Relaxed structures: I-42d ZnSnAs2(110) on Pm-3m CsBr(110)

1 cell of ZnSnAs2(110) on 2 of CsBr(110), with [1-1-1] along [1-11]; the film is strained by +3.2% and +3.2% in the plane and −1.8% along its normal. The learned potential PET-MAD placed the film on the substrate, for up to three pairs of terminations. DFT then relaxed up to 6 Å on each side of the interface, with the rest of the substrate held and the rest of the film rigid, and the same atoms of each slab alone.

The interface (22 As, 12 Br, 12 Cs, 11 Sn and 11 Zn atoms), relaxed in r2SCAN+rVV10:
68
Lattice="4.2709 6.04 0 -4.2709 6.04 0 0 0 53.76" pbc="T T F"
Cs 0 3.019 7.406
Br -2.136 6.035 7.393
Br 2.135 6.035 7.393
Cs 0 9.059 7.406
Br 2.127 3.018 10.411
Cs -4.26 6.049 10.417
Cs 0.011 6.049 10.417
Br 2.127 9.058 10.411
Cs 0 3.02 13.446
Br -2.135 6.04 13.446
Br 2.135 6.04 13.446
Cs 0 9.06 13.446
Cs 0 0 16.466
Br -2.135 3.02 16.466
Br 2.135 3.02 16.466
Cs 0 6.04 16.466
Cs 0.046 3.002 19.497
Br -2.127 5.943 19.478
Br 2.152 6.105 19.476
Cs -0.026 9.039 19.501
Br -2.136 9.006 22.37
Cs 0.04 5.96 22.489
Cs 0.011 11.987 22.505
Br -2.126 3.106 23.285
As -0.018 1.065 25.801
As -0.202 6.994 25.776
Sn 1.956 8.365 26.095
Zn -2.159 8.296 26.341
As 1.911 4.183 27.806
Zn -0.123 5.698 27.838
Sn -0.111 11.64 27.923
As -2.137 4.178 27.95
As -0.028 7.154 29.824
Sn -2.253 8.638 29.919
Zn 2.019 8.646 29.91
As -0.207 1.124 30.027
As -2.347 4.15 31.858
Sn -0.109 5.609 31.95
Zn -0.116 11.672 31.943
As 2.123 4.138 32.039
As -0.013 1.12 33.888
Zn -2.25 8.649 33.984
Sn 2.026 8.627 33.976
As -0.211 7.17 34.069
As 1.924 4.15 35.922
Zn -0.116 5.632 36.007
Sn -0.109 11.649 36.013
As -2.148 4.138 36.103
As -0.014 7.16 37.951
Sn -2.245 8.627 38.04
Zn 2.021 8.649 38.048
As -0.211 1.13 38.133
As -2.347 4.15 39.986
Sn -0.109 5.609 40.077
Zn -0.116 11.672 40.071
As 2.123 4.138 40.166
As -0.009 1.112 41.997
Zn -2.247 8.632 42.087
Sn 2.035 8.633 42.104
As -0.2 7.153 42.212
As 1.89 4.183 44.029
Sn -0.115 11.632 44.145
As -2.133 4.167 44.229
Zn -0.122 5.702 44.246
Sn -2.172 8.241 45.694
Zn 1.945 8.257 45.688
As -0.177 1.022 46.32
As -0.047 7.003 46.358

The strained slab of I-42d ZnSnAs2(110) alone (22 As, 11 Sn and 11 Zn atoms), relaxed in r2SCAN+rVV10:
44
Lattice="4.2709 6.04 0 -4.2709 6.04 0 0 0 34.56" pbc="T T F"
As -0.169 6.99 6.931
As -0.053 1.029 6.995
Zn -2.169 8.21 7.628
Sn 1.944 8.233 7.63
Zn -0.076 5.699 9.048
As 1.921 4.144 9.058
Sn -0.114 11.627 9.152
As -2.115 4.203 9.259
As -0.025 7.138 11.08
Sn -2.252 8.627 11.185
Zn 2.032 8.624 11.202
As -0.201 1.099 11.281
As -2.344 4.139 13.125
Sn -0.106 5.597 13.216
Zn -0.113 11.66 13.21
As 2.126 4.127 13.306
As -0.011 1.109 15.155
Sn 2.029 8.616 15.243
As -0.208 7.159 15.336
Zn -2.247 8.637 15.251
As 1.927 4.139 17.189
Zn -0.113 5.62 17.274
Sn -0.106 11.637 17.28
As -2.145 4.127 17.37
As -0.011 7.148 19.218
Sn -2.242 8.616 19.307
Zn 2.024 8.637 19.315
As -0.208 1.119 19.399
As -2.344 4.139 21.253
Sn -0.106 5.597 21.344
Zn -0.113 11.66 21.338
As 2.126 4.127 21.433
As -0.007 1.101 23.264
Zn -2.244 8.621 23.354
Sn 2.038 8.621 23.371
As -0.197 7.142 23.479
As 1.893 4.172 25.296
Sn -0.112 11.621 25.412
As -2.13 4.155 25.496
Zn -0.119 5.691 25.513
Sn -2.169 8.23 26.961
Zn 1.948 8.246 26.955
As -0.174 1.011 27.587
As -0.044 6.992 27.625
